Relaxed surfaces of FeO2H (Cmc21)

Miller indices refer to the conventional cell with roughly a = 3.1 Å, b = 12.4 Å, c = 3.9 Å. A slab's termination, or an adsorbate's site, needn't be the most stable one. Unless it was free, the lattice is the bulk crystal's, which may come from another functional.

A (010) slab (8 Fe, 8 H and 16 O atoms), relaxed in r2SCAN+rVV10+U with the first 12 atoms held:
32
Lattice="3.0627 0 0 0 7.7648 0 0 0 26.0872" pbc="T T F"
Fe 0 2.934 10.857
Fe 0 6.816 10.857
O 1.531 2.946 12.165
O 1.531 6.828 12.165
H 1.531 2.194 12.822
H 1.531 6.076 12.822
H 1.531 0.251 13.265
H 1.531 4.134 13.265
O 1.531 1.003 13.924
O 1.531 4.885 13.924
Fe 0 0.989 15.231
Fe 0 4.871 15.231
H 0 0.2 7.173
H 0 4.082 7.174
O 0 0.992 7.723
O 0 4.874 7.723
Fe 1.531 1.017 9.032
Fe 1.531 4.9 9.033
O 1.531 2.949 9.441
O 1.531 6.831 9.441
O 0 0.99 10.45
O 0 4.872 10.45
O 0 2.927 15.637
O 0 6.809 15.637
O 1.531 0.962 16.647
O 1.531 4.845 16.646
Fe 1.531 2.913 17.055
Fe 1.531 6.796 17.055
O 0 2.883 18.364
O 0 6.764 18.364
H 0 2.088 18.91
H 0 5.968 18.908

A (100) slab (28 Fe, 28 H and 56 O atoms), relaxed in r2SCAN+rVV10+U:
112
Lattice="7.7648 0 0 -0.0493 12.3896 0 0 0 23.328" pbc="T T F"
O 0.953 3.872 6.984
O 4.836 3.872 6.984
O 2.884 8.517 6.983
O 6.766 8.517 6.983
H 1.718 0.22 7.098
H 5.6 0.22 7.098
H 3.613 12.175 7.094
H 7.496 12.175 7.094
O 0.954 0.863 7.159
O 4.837 0.863 7.159
Fe 2.883 3.987 7.223
Fe 6.766 3.987 7.223
Fe 0.969 8.402 7.223
Fe 4.851 8.402 7.223
O 2.853 11.528 7.162
O 6.735 11.528 7.162
Fe 0.955 2.107 8.497
Fe 4.838 2.107 8.497
O 2.915 2.615 8.549
O 6.797 2.615 8.549
O 0.928 9.773 8.548
O 4.811 9.773 8.548
Fe 2.881 10.283 8.497
Fe 6.763 10.283 8.497
O 2.881 5.349 8.62
O 6.763 5.349 8.62
H 3.671 5.97 8.618
H 7.553 5.97 8.618
H 1.728 6.417 8.621
H 5.611 6.417 8.621
O 0.939 7.039 8.619
O 4.822 7.039 8.619
H 1.685 0.222 10.125
H 5.568 0.222 10.125
O 0.96 0.904 10.136
O 4.842 0.904 10.136
O 0.953 3.607 10.121
O 4.836 3.607 10.121
O 2.889 8.781 10.121
O 6.772 8.781 10.121
O 2.85 11.485 10.138
O 6.733 11.485 10.138
H 3.576 12.167 10.128
H 7.458 12.167 10.128
Fe 2.887 3.995 10.163
Fe 6.77 3.995 10.163
Fe 0.947 8.392 10.162
Fe 4.829 8.392 10.162
Fe 0.973 2.19 11.664
Fe 4.855 2.19 11.664
O 2.916 2.6 11.664
O 6.798 2.6 11.664
O 2.878 5.326 11.664
O 6.76 5.326 11.664
H 3.639 5.977 11.664
H 7.521 5.977 11.664
H 1.695 6.413 11.664
H 5.578 6.413 11.664
O 0.933 7.061 11.664
O 4.815 7.061 11.664
O 0.93 9.787 11.664
O 4.813 9.787 11.664
Fe 2.872 10.198 11.664
Fe 6.754 10.198 11.664
H 1.685 0.222 13.203
H 5.568 0.222 13.203
O 0.96 0.904 13.192
O 4.842 0.904 13.192
O 0.953 3.607 13.207
O 4.836 3.607 13.207
Fe 2.887 3.995 13.165
Fe 6.77 3.995 13.165
Fe 0.947 8.392 13.166
Fe 4.829 8.392 13.166
O 2.889 8.781 13.207
O 6.772 8.781 13.207
O 2.85 11.485 13.19
O 6.733 11.485 13.19
H 3.576 12.167 13.2
H 7.458 12.167 13.2
O 2.881 5.349 14.708
O 6.763 5.349 14.708
H 3.671 5.97 14.71
H 7.553 5.97 14.71
H 1.728 6.417 14.707
H 5.611 6.417 14.707
O 0.939 7.039 14.709
O 4.822 7.039 14.709
Fe 0.955 2.107 14.831
Fe 4.838 2.107 14.831
O 2.915 2.615 14.779
O 6.797 2.615 14.779
O 0.928 9.773 14.78
O 4.811 9.773 14.78
Fe 2.881 10.283 14.831
Fe 6.763 10.283 14.831
Fe 2.883 3.987 16.105
Fe 6.766 3.987 16.105
Fe 0.969 8.402 16.105
Fe 4.851 8.402 16.105
H 1.718 0.22 16.23
H 5.6 0.22 16.23
O 0.954 0.863 16.169
O 4.837 0.863 16.169
O 2.853 11.528 16.166
O 6.735 11.528 16.166
H 3.613 12.175 16.234
H 7.496 12.175 16.234
O 0.953 3.872 16.344
O 4.836 3.872 16.344
O 2.884 8.517 16.345
O 6.766 8.517 16.345

A (061) slab (24 Fe, 24 H and 48 O atoms), relaxed in r2SCAN+rVV10+U with the first 56 atoms held:
96
Lattice="3.0627 0 0 0 26.3409 0 0 0 29.2711" pbc="T T F"
O 1.531 3.059 11.544
O 0 16.229 11.544
O 0 0.889 11.557
O 1.531 14.06 11.557
O 0 5.591 12.136
Fe 1.531 12.158 12.11
O 1.531 18.761 12.136
Fe 0 25.328 12.11
H 0 7.156 12.548
H 1.531 20.327 12.548
Fe 1.531 1.539 12.814
O 0 8.129 12.777
Fe 0 14.709 12.814
O 1.531 21.3 12.777
H 0 5.236 13.07
H 1.531 18.407 13.07
O 1.531 10.633 13.383
O 0 12.803 13.37
O 0 23.804 13.383
O 1.531 25.974 13.37
Fe 1.531 8.731 13.936
Fe 0 21.902 13.936
O 0 2.164 13.963
O 1.531 15.335 13.963
H 0 3.73 14.375
H 1.531 16.9 14.375
O 0 4.703 14.603
Fe 0 11.283 14.64
O 1.531 17.873 14.603
Fe 1.531 24.453 14.64
H 0 1.81 14.897
H 1.531 14.98 14.897
O 1.531 7.207 15.209
O 0 9.377 15.196
O 0 20.378 15.209
O 1.531 22.547 15.196
Fe 1.531 5.305 15.762
O 1.531 11.909 15.789
Fe 0 18.476 15.762
O 0 25.079 15.789
H 0 0.304 16.201
H 1.531 13.474 16.201
O 0 1.277 16.429
O 1.531 14.447 16.429
Fe 0 7.857 16.467
Fe 1.531 21.027 16.467
H 1.531 11.554 16.723
H 0 24.725 16.723
O 1.531 3.781 17.035
O 0 5.951 17.022
O 0 16.952 17.035
O 1.531 19.121 17.022
Fe 1.531 1.879 17.589
O 1.531 8.483 17.615
Fe 0 15.05 17.589
O 0 21.653 17.615
H 0 17.33 7.216
O 0 18.285 7.342
O 1.531 20.896 7.988
Fe 1.531 18.97 8.403
H 0 13.989 8.981
H 1.531 0.78 9.106
O 0 14.941 9.134
Fe 0 21.381 9.118
O 1.531 1.742 9.174
O 1.531 17.462 9.736
O 0 19.593 9.748
O 0 4.395 9.834
Fe 0 2.441 10.228
O 1.531 22.256 10.181
Fe 1.531 15.581 10.266
H 1.531 23.891 10.587
H 0 10.554 10.869
Fe 1.531 4.852 10.975
O 0 11.512 10.983
Fe 0 18.113 10.994
O 1.531 24.799 10.975
H 1.531 21.98 11.127
H 1.531 10.045 18.14
Fe 0 4.356 18.283
Fe 1.531 17.62 18.287
H 1.531 7.959 18.429
O 1.531 10.97 18.478
H 0 21.231 18.482
O 0 2.365 18.732
O 0 13.578 18.862
O 1.531 15.706 18.857
O 1.531 4.946 19.46
Fe 0 11.805 19.534
O 0 18.199 19.465
Fe 1.531 14.243 20.155
H 1.531 4.538 20.331
H 0 17.737 20.312
O 1.531 12.314 20.666
O 0 14.852 21.308
H 0 14.409 22.163

A (041) slab (12 Fe, 12 H and 24 O atoms), relaxed in r2SCAN+rVV10+U with the first 24 atoms held:
48
Lattice="3.0627 0 0 1.5313 9.9139 0 0 0 29.5626" pbc="T T F"
O 3.063 9.048 11.689
O 3.063 1.731 11.805
H 3.063 3.346 11.922
O 3.063 4.344 11.967
O 1.531 6.918 12.102
H 3.063 1.555 12.789
Fe 1.531 5.15 12.996
Fe 3.063 7.788 13.218
O 3.063 6.017 14.115
O 1.531 8.614 14.231
H 3.063 0.315 14.348
O 3.063 1.313 14.393
O 1.531 3.886 14.528
H 1.531 8.438 15.215
Fe 1.531 2.119 15.422
Fe 3.063 4.757 15.644
O 3.063 2.986 16.541
O 1.531 5.583 16.657
H 1.531 7.198 16.774
O 1.531 8.196 16.819
O 1.531 0.855 16.954
H 1.531 5.407 17.641
Fe 3.063 9.002 17.848
Fe 3.063 1.725 18.07
O 1.531 0.369 7.208
O 3.063 3.076 7.328
H 3.063 9.326 7.326
Fe 3.063 1.258 8.102
Fe 1.531 3.758 8.344
O 3.063 4.815 9.23
O 1.531 2.133 9.31
H 3.063 6.484 9.304
O 3.063 7.455 9.498
O 3.063 0.045 9.696
H 3.063 4.71 10.209
Fe 1.531 8.173 10.516
Fe 1.531 0.882 10.798
O 1.531 9.876 18.978
O 1.531 2.439 19.226
H 1.531 4.12 19.418
O 3.063 7.771 19.368
O 1.531 5.103 19.494
H 1.531 1.942 20.057
Fe 3.063 6.144 20.354
Fe 1.531 8.652 20.518
O 1.531 6.865 21.374
O 3.063 9.517 21.507
H 3.063 9.313 22.447
